Relaxed point defects in HfTiSiFeMn2 (Cmc21)

Each is one defect in a periodic cell, named by the atoms that it adds and removes. Nearby atoms may have rearranged, and its site needn't be the most stable one. Unless it was free, the lattice is the bulk crystal's, which may come from another functional.

One Hf vacancy (Fe8Hf7Mn16Si8Ti8, net moment 44.4 μB), relaxed in r2SCAN:
47
Lattice="-5.0576 0 7.872 -5.0576 0 -7.872 5.0576 -8.5137 0" pbc="T T T"
Mn -1.151 -7.706 -5.908
Fe -2.494 -5.69 -5.93
Mn -3.804 -3.52 -5.908
Fe -4.915 -1.369 -5.889
Ti -0.003 -5.602 -4.416
Ti -2.488 -1.487 -4.336
Si -2.518 -4.252 -3.938
Si -5.071 -0.006 -3.887
Hf -2.511 -7.086 -3.442
Hf -5.063 -2.828 -3.439
Fe 0.006 -7.057 -1.957
Mn -3.833 -4.975 -1.972
Mn -1.242 -4.979 -1.964
Mn 1.245 -4.991 -1.962
Fe -2.53 -2.794 -1.99
Mn -3.759 -0.716 -1.953
Mn -1.289 -0.725 -1.978
Mn -6.352 -0.72 -1.941
Ti -2.639 -7.034 -0.45
Ti 2.633 -7.025 -0.421
Ti -5.049 -2.866 -0.428
Ti 0.003 -2.818 -0.446
Si -7.553 -4.237 -0.015
Si -2.545 -4.22 -0.021
Si -5.057 -0.011 0.005
Mn -5.074 -5.588 0.394
Hf -0.024 -5.686 0.479
Hf -7.57 -1.421 0.474
Hf -2.508 -1.397 0.482
Fe -2.664 -5.73 1.927
Mn -3.811 -3.521 1.95
Mn -1.359 -7.819 1.978
Mn 1.322 -7.774 1.976
Mn -6.276 -3.526 1.959
Mn -1.232 -3.507 1.961
Fe -5.049 -1.441 1.968
Ti -0.021 -5.681 3.496
Ti -2.521 -1.417 3.508
Si -2.532 -4.246 3.932
Si -5.061 0 3.944
Hf -2.562 -7.113 4.435
Hf -5.038 -2.829 4.438
Fe -0.007 -7.046 5.912
Mn -1.238 -4.982 5.887
Fe -2.53 -2.797 5.903
Mn -3.763 -0.715 5.911
Si -5.067 -0.011 7.826

One Ti vacancy (Fe8Hf8Mn16Si8Ti7, net moment 42.4 μB), relaxed in r2SCAN:
47
Lattice="-5.0576 0 7.872 -5.0576 0 -7.872 5.0576 -8.5137 0" pbc="T T T"
Mn -1.294 -7.82 -5.938
Fe -2.552 -5.691 -5.927
Mn -3.832 -3.515 -5.936
Fe -5.058 -1.454 -5.943
Ti -2.528 -1.428 -4.375
Si -2.614 -4.226 -3.936
Si -5.058 -0.064 -3.935
Hf -2.415 -7.035 -3.491
Hf -5.058 -2.842 -3.449
Fe 0 -7.078 -1.967
Mn -1.246 -4.985 -1.952
Mn 1.246 -4.985 -1.952
Fe -2.533 -2.803 -1.976
Mn -6.345 -0.738 -1.968
Mn -3.771 -0.738 -1.968
Mn -1.297 -0.723 -1.997
Mn -3.822 -5.001 -1.942
Ti -2.525 -7.08 -0.464
Ti 2.525 -7.08 -0.464
Ti 0 -2.832 -0.491
Ti -5.058 -2.84 -0.444
Si -2.528 -4.253 -0.008
Si -5.058 -0.014 0
Hf 0 -5.668 0.49
Hf -7.593 -1.417 0.471
Hf -2.522 -1.417 0.471
Hf -5.058 -5.665 0.552
Mn -3.763 -7.82 1.934
Fe -2.505 -5.691 1.945
Mn -1.226 -3.515 1.936
Mn -1.292 -7.776 1.971
Mn 1.292 -7.776 1.971
Mn -6.337 -3.503 1.964
Mn -3.779 -3.503 1.964
Fe -5.058 -1.452 1.961
Ti 0 -5.692 3.509
Ti -2.53 -1.428 3.497
Si -2.443 -4.226 3.936
Si -5.058 -0.001 3.928
Hf -2.643 -7.035 4.381
Hf -5.058 -2.91 4.399
Fe 0 -7.054 5.882
Mn -1.236 -5.001 5.93
Fe -2.525 -2.803 5.896
Mn -3.76 -0.723 5.875
Si -5.058 -0.001 7.836
Si -2.53 -4.253 7.864

One Mn vacancy (Fe8Hf8Mn15Si8Ti8, net moment 38.6 μB), relaxed in r2SCAN:
47
Lattice="-5.0576 0 7.872 -5.0576 0 -7.872 5.0576 -8.5137 0" pbc="T T T"
Mn -1.298 -7.777 -5.911
Fe -2.53 -5.708 -5.925
Mn -3.831 -3.527 -5.913
Fe -5.081 -1.448 -5.927
Ti -2.496 -1.442 -4.387
Ti -0.029 -5.753 -4.35
Si -2.519 -4.275 -3.952
Si -5.074 -0.005 -3.95
Hf -5.061 -2.836 -3.466
Hf -2.544 -7.09 -3.445
Fe 0.008 -7.062 -1.997
Mn -3.82 -4.981 -1.979
Mn -1.232 -4.99 -1.998
Mn 1.24 -4.985 -1.972
Fe -2.524 -2.813 -1.999
Mn -6.34 -0.728 -1.975
Mn -3.763 -0.731 -1.988
Mn -1.277 -0.742 -1.978
Ti -2.526 -7.078 -0.456
Ti 2.528 -7.077 -0.454
Ti -5.057 -2.823 -0.521
Ti -0.011 -2.828 -0.467
Si -2.506 -4.279 -0.055
Si 0.005 -8.496 -0.022
Si 5.039 -8.506 -0.009
Hf -2.536 -1.389 0.447
Hf -5.062 -5.677 0.471
Hf -0.01 -5.67 0.473
Hf -7.569 -1.424 0.478
Fe -4.976 -1.463 1.944
Mn -3.778 -7.778 1.961
Mn -1.291 -7.761 1.961
Mn 1.283 -7.785 1.958
Fe -2.647 -5.645 1.974
Mn -6.225 -3.568 1.957
Mn -1.332 -3.496 1.969
Ti -0.003 -5.686 3.497
Ti -2.509 -1.353 3.526
Si 0.011 -8.509 3.935
Si -2.506 -4.276 3.972
Hf -2.516 -7.101 4.427
Hf -5.02 -2.864 4.412
Fe 0.003 -7.065 5.906
Mn -1.231 -4.992 5.919
Fe -2.527 -2.811 5.893
Mn -3.769 -0.739 5.912
Si -2.527 -4.264 7.858

One Fe vacancy (Fe7Hf8Mn16Si8Ti8, net moment 39.1 μB), relaxed in r2SCAN:
47
Lattice="-5.0576 0 7.872 -5.0576 0 -7.872 5.0576 -8.5137 0" pbc="T T T"
Mn -1.297 -7.801 -5.906
Fe -2.541 -5.716 -5.921
Mn -3.822 -3.53 -5.913
Fe -5.058 -1.461 -5.916
Ti 0 -5.665 -4.385
Ti -2.608 -1.44 -4.329
Si 0 -8.509 -3.941
Si -2.543 -4.264 -3.944
Hf -5.058 -2.862 -3.452
Hf -2.522 -7.091 -3.442
Fe 0 -7.049 -2.006
Mn -3.815 -4.986 -1.963
Mn -1.234 -4.977 -1.987
Mn 1.234 -4.977 -1.987
Fe -2.524 -2.809 -1.986
Mn -6.343 -0.73 -1.97
Mn -3.772 -0.73 -1.97
Mn -1.288 -0.731 -1.969
Ti -2.53 -7.088 -0.451
Ti 2.53 -7.088 -0.451
Ti -5.058 -2.838 -0.509
Ti 0 -2.846 -0.463
Si 0 -8.468 -0.061
Si -2.506 -4.267 -0.016
Si 2.506 -4.267 -0.016
Hf -7.618 -1.436 0.448
Hf -2.497 -1.436 0.448
Hf -5.058 -5.668 0.487
Hf 0 -5.688 0.477
Mn -1.286 -7.862 1.976
Mn 1.286 -7.862 1.976
Mn -3.761 -7.801 1.966
Fe -2.516 -5.716 1.951
Mn -6.312 -3.477 1.954
Mn -3.803 -3.477 1.954
Mn -1.236 -3.53 1.959
Ti 0 -5.697 3.498
Ti -2.449 -1.44 3.543
Si -2.514 -4.264 3.929
Si 0 -8.456 3.997
Hf -2.536 -7.091 4.43
Hf -5.058 -2.809 4.434
Fe 0 -7.05 5.932
Mn -1.242 -4.986 5.909
Fe -2.534 -2.809 5.886
Mn -3.769 -0.731 5.903
Si 0 -8.511 7.867

One Si vacancy (Fe8Hf8Mn16Si7Ti8, net moment 41.5 μB), relaxed in r2SCAN:
47
Lattice="-5.0576 0 7.872 -5.0576 0 -7.872 5.0576 -8.5137 0" pbc="T T T"
Mn -1.29 -7.835 -6.023
Fe -5.058 -1.472 -6.018
Fe -2.52 -5.715 -5.935
Mn -3.805 -3.523 -5.904
Ti 0 -5.665 -4.408
Ti -2.512 -1.445 -4.379
Si -2.513 -4.264 -3.952
Si -5.058 -0.027 -3.979
Hf -2.512 -7.092 -3.468
Hf -5.058 -2.846 -3.47
Fe 0 -7.059 -2.016
Mn -3.809 -4.988 -1.991
Mn -1.237 -4.987 -1.982
Mn 1.237 -4.987 -1.982
Fe -2.524 -2.799 -1.988
Mn -6.34 -0.728 -1.993
Mn -3.775 -0.728 -1.993
Mn -1.273 -0.675 -1.804
Ti -2.452 -7.045 -0.461
Ti 2.452 -7.045 -0.461
Ti -5.058 -2.843 -0.479
Ti 0 -2.882 -0.432
Si 0 -8.503 -0.011
Si -2.528 -4.257 -0.018
Hf -5.058 -5.652 0.457
Hf 0 -5.667 0.491
Hf -7.517 -1.445 0.492
Hf -2.598 -1.445 0.492
Mn -3.767 -7.835 1.849
Fe -2.538 -5.715 1.937
Mn -1.278 -7.784 1.976
Mn 1.278 -7.784 1.976
Mn -6.289 -3.534 1.958
Mn -3.826 -3.534 1.958
Mn -1.252 -3.523 1.968
Fe -5.058 -1.451 1.991
Ti 0 -5.69 3.486
Ti -2.545 -1.445 3.493
Si -2.545 -4.264 3.92
Si 0 -8.495 3.96
Hf -2.546 -7.092 4.404
Hf -5.058 -2.844 4.432
Mn -1.248 -4.988 5.881
Fe -2.534 -2.799 5.884
Fe 0 -7.035 5.956
Mn -3.784 -0.675 6.068
Si -2.53 -4.257 7.854
